Relaxed crystal structures

Ca2CoNi2As3 (Immm), relaxed in r2SCAN:
{"group": "Immm", "cell": {"a": 3.999, "b": 4.007, "c": 34.305}, "sites": [["Ca", "4i", 0, 0, 0.0713], ["Ca", "4j", 0.5, 0, 0.3236], ["Co", "4i", 0, 0, 0.2507], ["Ni", "2b", 0, 0.5, 0.5], ["Ni", "2d", 0.5, 0, 0.5], ["Ni", "4i", 0, 0, 0.3919], ["As", "4i", 0, 0, 0.4587], ["As", "4j", 0.5, 0, 0.1378], ["As", "4j", 0.5, 0, 0.2162]]}

YCoNi4 (P-6m2), relaxed in r2SCAN:
{"group": "P-6m2", "cell": {"a": 4.866, "c": 3.905}, "sites": [["Y", "1a", 0, 0, 0], ["Co", "1c", "1/3", "2/3", 0], ["Ni", "1e", "2/3", "1/3", 0], ["Ni", "3k", 0.4994, 0.5006, 0.5]]}
